Relaxed surfaces of WC (P-6m2)

Miller indices refer to the conventional cell with roughly a = 2.9 Å, c = 2.8 Å. A slab's termination, or an adsorbate's site, needn't be the most stable one. Unless it was free, the lattice is the bulk crystal's, which may come from another functional.

A (10-10) slab (3 C and 3 W atoms), relaxed in RPBE with the first 3 atoms held:
6
Lattice="2.8568 0 0 0 2.9334 0 0 0 20.6675" pbc="T T F"
W 0 0 6.185
C 1.428 1.467 6.957
W 0 1.467 8.66
C 1.428 0 9.5
W 0 0 11.223
C 1.428 1.467 11.833

A (10-10) slab with H added as an adsorbate (12 C, 1 H and 12 W atoms), relaxed in RPBE with the first 12 atoms held:
25
Lattice="0 5.8667 0 -5.7137 -2.9334 0 0 0 20.6675" pbc="T T F"
W -2.857 0 6.185
W 0 0 6.185
W -2.857 2.933 6.185
W 0 2.933 6.185
C -4.285 -1.467 6.957
C -4.285 1.467 6.957
C -1.428 1.467 6.957
C -1.428 4.4 6.957
W -2.857 -1.467 8.66
W -2.857 1.467 8.66
W 0 1.467 8.66
W 0 4.4 8.66
C -4.285 -0.005 9.517
C -1.429 0 9.494
C -4.285 2.938 9.517
C -1.429 2.933 9.494
W -2.846 0.015 11.21
W -2.846 2.918 11.21
W -0.011 2.949 11.21
W -0.011 5.852 11.21
C -1.406 1.467 11.787
C -1.452 4.4 11.787
C -4.286 1.467 11.863
C -4.286 -1.466 12.041
H -4.286 -1.467 13.143

A (10-10) slab with H added as an adsorbate (12 C, 1 H and 12 W atoms), relaxed in RPBE with the first 12 atoms held:
25
Lattice="0 5.8667 0 -5.7137 -2.9334 0 0 0 20.6675" pbc="T T F"
C -4.285 -1.467 6.33
C -4.285 1.467 6.33
C -1.428 1.467 6.33
C -1.428 4.4 6.33
W -2.857 0 6.941
W 0 0 6.941
W -2.857 2.933 6.941
W 0 2.933 6.941
C -4.285 0 8.66
C -1.428 0 8.66
C -4.285 2.933 8.66
C -1.428 2.933 8.66
W -5.71 -1.468 9.5
W -2.86 -1.465 9.5
W -5.71 1.468 9.5
W -2.86 1.465 9.5
C -4.285 -1.467 11.212
C -4.285 1.467 11.212
C -1.428 1.452 11.195
C -1.429 4.415 11.195
W -2.866 0 11.963
W -5.705 2.933 11.963
W -2.839 2.933 11.983
W -0.018 2.933 11.983
H -1.429 2.933 13.276
